Relaxed structures: Pnma SrIn2O4(001) on Fd-3m Si(111)

2 cells of SrIn2O4(001) on 5 of Si(111), with [010] along [1-21]; the film is strained by +1.6% and −2.3% in the plane and +0.3% along its normal. The learned potential PET-MAD placed the film on the substrate, for up to three pairs of terminations. DFT then relaxed up to 6 Å on each side of the interface, with the rest of the substrate held and the rest of the film rigid, and the same atoms of each slab alone.

The interface (5 H, 32 In, 64 O, 80 Si and 16 Sr atoms), relaxed in r2SCAN+rVV10:
197
Lattice="0 6.6516 0 -9.6007 -3.3258 0 0 0 61.44" pbc="T T F"
H -9.589 -3.32 6.726
H -7.669 0.006 6.726
H -3.829 0.006 6.726
H -5.749 3.332 6.726
H -1.909 3.332 6.726
Si -9.592 -3.322 8.22
Si -7.672 0.004 8.22
Si -3.832 0.004 8.22
Si -5.752 3.33 8.22
Si -1.911 3.33 8.22
Si -7.673 -2.215 8.976
Si -9.593 1.111 8.976
Si -5.753 1.111 8.976
Si -1.913 1.111 8.976
Si -3.833 4.437 8.976
Si -7.671 -2.214 11.326
Si -9.591 1.112 11.326
Si -5.751 1.112 11.326
Si -1.911 1.112 11.326
Si -3.831 4.438 11.326
Si -9.591 -1.106 12.105
Si -5.751 -1.106 12.105
Si -7.671 2.22 12.105
Si -3.831 2.22 12.105
Si -1.911 5.546 12.105
Si -5.76 -1.109 14.452
Si -7.681 2.217 14.452
Si -3.84 2.217 14.452
Si 0 2.217 14.452
Si -1.92 5.543 14.452
Si -7.681 0 15.236
Si -3.84 0 15.236
Si 0 0 15.236
Si -5.76 3.326 15.236
Si -1.92 3.326 15.236
Si -7.681 0 17.587
Si -3.84 0 17.587
Si 0 0 17.587
Si -5.76 3.326 17.587
Si -1.92 3.326 17.587
Si -7.681 -2.217 18.371
Si -5.76 1.109 18.371
Si -1.92 1.109 18.371
Si -3.84 4.434 18.371
Si 0 4.434 18.371
Si -7.681 -2.217 20.723
Si -5.76 1.109 20.723
Si -1.92 1.109 20.723
Si -3.84 4.434 20.723
Si 0 4.434 20.723
Si -5.76 -1.109 21.507
Si -7.681 2.217 21.507
Si -3.84 2.217 21.507
Si 0 2.217 21.507
Si -1.92 5.543 21.507
Si -5.76 -1.109 23.859
Si -7.681 2.217 23.859
Si -3.84 2.217 23.859
Si 0 2.217 23.859
Si -1.92 5.543 23.859
Si -7.681 0 24.642
Si -3.84 0 24.642
Si 0 0 24.642
Si -5.76 3.326 24.642
Si -1.92 3.326 24.642
Si -9.57 -3.306 26.978
Si -7.676 -0.052 26.979
Si -3.857 0.003 26.988
Si -1.956 3.345 26.99
Si -5.76 3.362 27.045
Si -9.589 1.104 27.638
Si -5.797 1.117 27.726
Si -1.914 1.108 27.69
Si -7.692 -2.232 27.924
Si -3.827 4.482 27.895
Si -9.551 1.074 29.941
Si -5.806 1.085 30.043
Si -1.995 1.136 30.003
Si -3.789 4.445 30.313
Si -7.737 -2.255 30.371
Si -3.924 2.136 30.852
Si -0.157 2.286 30.886
Si -1.671 5.632 30.858
Si -5.786 -1.044 31.016
Si -7.72 2.065 30.982
O -0.586 2.591 32.514
O -1.156 5.864 32.477
O -7.82 1.589 32.644
Sr -3.383 -0.544 33.438
O -7.729 -2.319 33.556
In -6.453 -0.656 33.624
Sr -3.159 2.753 33.601
In -0.097 4.379 33.792
In -0.133 0.987 33.897
In -6.455 2.735 33.911
O -4.99 1.169 34.194
O -4.928 4.315 34.184
O -2.04 1.014 34.863
O -2.026 4.428 34.863
O -9.348 -0.568 35.27
O -9.31 2.643 35.264
O -6.437 -0.587 35.853
O -6.47 2.713 36.029
In -1.636 6.027 36.344
In -5.021 1.051 36.358
In -1.613 2.734 36.38
In -5.01 4.398 36.354
Sr -8.123 -2.257 36.815
Sr -8.134 1.044 36.88
O -3.692 -0.602 36.988
O -3.677 2.723 36.965
O -1.045 1.047 37.576
O -1.072 4.389 37.613
O -5.878 1.057 38.345
O -5.878 4.383 38.345
O -8.489 -0.605 38.919
O -8.489 2.721 38.919
Sr -3.334 1.057 39.096
Sr -3.334 4.382 39.096
In -6.444 -0.606 39.621
In -0.186 1.056 39.585
In -6.444 2.719 39.621
In -0.186 4.382 39.585
O -1.641 2.717 39.989
O -1.641 6.042 39.989
O -4.505 -0.595 40.631
O -4.505 2.731 40.631
O -6.859 -2.274 41.084
O -6.859 1.052 41.084
O -0.122 1.069 41.728
O -0.122 4.395 41.728
In -4.92 1.067 42.095
In -1.576 2.727 42.132
In -4.92 4.392 42.095
In -1.576 6.053 42.132
Sr -8.03 -0.596 42.622
Sr -8.03 2.73 42.622
O -2.876 1.062 42.797
O -2.876 4.388 42.797
O -5.487 -0.597 43.371
O -5.487 2.729 43.371
O -0.686 2.73 44.123
O -0.686 6.055 44.123
O -7.676 -2.264 44.696
O -7.676 1.062 44.696
Sr -3.23 -0.592 44.872
Sr -3.23 2.734 44.872
In -6.378 -0.601 45.363
In -0.12 1.067 45.398
In -6.378 2.725 45.363
In -0.12 4.392 45.398
O -4.923 1.067 45.765
O -4.923 4.393 45.765
O -2.059 1.056 46.409
O -2.059 4.382 46.409
O -9.306 -0.594 46.862
O -9.306 2.732 46.862
O -6.441 -0.612 47.505
O -6.441 2.714 47.505
In -4.986 1.056 47.908
In -1.643 2.721 47.873
In -4.986 4.381 47.908
In -1.643 6.047 47.873
Sr -8.134 -2.272 48.398
Sr -8.134 1.054 48.398
O -3.688 -0.606 48.575
O -3.688 2.72 48.575
O -1.079 1.058 49.148
O -1.079 4.384 49.148
O -5.893 1.056 49.861
O -5.893 4.382 49.861
O -8.508 -0.606 50.487
O -8.508 2.72 50.487
Sr -3.365 1.059 50.663
Sr -3.365 4.385 50.663
In -6.421 -0.607 51.141
In -6.421 2.719 51.141
In -0.167 1.058 51.157
In -0.167 4.383 51.157
O -1.594 2.72 51.505
O -1.594 6.046 51.505
O -4.522 -0.605 52.155
O -4.522 2.721 52.155
O -7.009 -2.27 52.511
O -7.009 1.056 52.511
O -0.25 1.056 53.494
O -0.25 4.382 53.494
In -1.842 -0.605 53.591
In -1.842 2.721 53.591
In -5.019 1.054 53.767
In -5.019 4.38 53.767
Sr -8.028 -0.607 53.979
Sr -8.028 2.719 53.979
O -2.928 1.057 54.172
O -2.928 4.383 54.172
O -5.825 -0.609 54.743
O -5.825 2.717 54.743

The strained slab of Pnma SrIn2O4(001) alone (32 In, 64 O and 16 Sr atoms), relaxed in r2SCAN+rVV10:
112
Lattice="0 6.6516 0 -9.6007 -3.3258 0 0 0 35.84" pbc="T T F"
O -1.012 2.728 6.922
O -1.013 6.054 6.922
O -7.726 -2.259 7.498
O -7.726 1.067 7.497
Sr -3.215 -0.597 7.682
Sr -3.215 2.729 7.682
In -0.211 1.065 7.912
In -0.211 4.391 7.912
In -6.634 -0.596 8.076
In -6.634 2.73 8.076
O -5.043 1.067 8.181
O -5.043 4.393 8.181
O -2.202 1.066 9.155
O -2.202 4.392 9.155
O -9.319 -0.596 9.512
O -9.319 2.73 9.512
O -6.399 -0.596 10.16
O -6.399 2.73 10.16
In -4.975 1.067 10.518
In -1.622 2.729 10.529
In -4.975 4.393 10.518
In -1.622 6.055 10.529
Sr -8.166 -2.258 11.014
Sr -8.165 1.067 11.014
O -3.709 -0.596 11.177
O -3.709 2.73 11.177
O -1.091 1.066 11.801
O -1.091 4.392 11.801
O -5.879 1.067 12.518
O -5.879 4.392 12.518
O -8.489 -0.595 13.092
O -8.489 2.731 13.092
Sr -3.335 1.066 13.269
Sr -3.335 4.392 13.269
In -6.445 -0.596 13.794
In -0.187 1.066 13.758
In -6.445 2.729 13.794
In -0.187 4.392 13.758
O -1.642 2.727 14.163
O -1.642 6.052 14.163
O -4.506 -0.585 14.805
O -4.506 2.741 14.805
O -6.859 -2.264 15.258
O -6.859 1.062 15.258
O -0.123 1.079 15.902
O -0.123 4.405 15.902
In -4.921 1.077 16.269
In -1.577 2.737 16.305
In -4.921 4.402 16.269
In -1.577 6.062 16.305
Sr -8.031 -0.586 16.795
Sr -8.031 2.74 16.795
O -2.877 1.072 16.971
O -2.877 4.398 16.971
O -5.488 -0.587 17.544
O -5.488 2.739 17.544
O -0.687 2.74 18.296
O -0.687 6.065 18.296
O -7.677 -2.254 18.87
O -7.677 1.071 18.87
Sr -3.231 -0.582 19.045
Sr -3.231 2.744 19.045
In -6.378 -0.591 19.536
In -6.378 2.735 19.536
In -0.121 1.076 19.571
In -0.121 4.402 19.571
O -4.924 1.077 19.938
O -4.924 4.403 19.938
O -2.06 1.066 20.583
O -2.06 4.391 20.583
O -9.307 -0.584 21.036
O -9.307 2.741 21.036
O -6.441 -0.602 21.678
O -6.441 2.724 21.678
In -1.644 2.731 22.047
In -1.644 6.057 22.047
In -4.986 1.065 22.081
In -4.986 4.391 22.081
Sr -8.135 -2.262 22.572
Sr -8.135 1.064 22.572
O -3.688 -0.596 22.749
O -3.688 2.73 22.749
O -1.079 1.068 23.322
O -1.079 4.394 23.322
O -5.894 1.066 24.034
O -5.894 4.392 24.034
O -8.509 -0.596 24.66
O -8.509 2.73 24.66
Sr -3.365 1.069 24.836
Sr -3.365 4.395 24.836
In -6.422 -0.597 25.314
In -0.168 1.067 25.331
In -6.422 2.729 25.314
In -0.168 4.393 25.331
O -1.595 2.73 25.678
O -1.595 6.056 25.678
O -4.523 -0.595 26.328
O -4.523 2.731 26.328
O -7.009 -2.26 26.684
O -7.009 1.065 26.684
O -0.251 1.066 27.668
O -0.251 4.392 27.668
In -1.843 -0.595 27.764
In -1.843 2.73 27.764
In -5.02 1.064 27.941
In -5.02 4.39 27.941
Sr -8.029 -0.597 28.152
Sr -8.029 2.729 28.152
O -2.929 1.067 28.345
O -2.929 4.393 28.345
O -5.826 -0.599 28.917
O -5.826 2.727 28.917
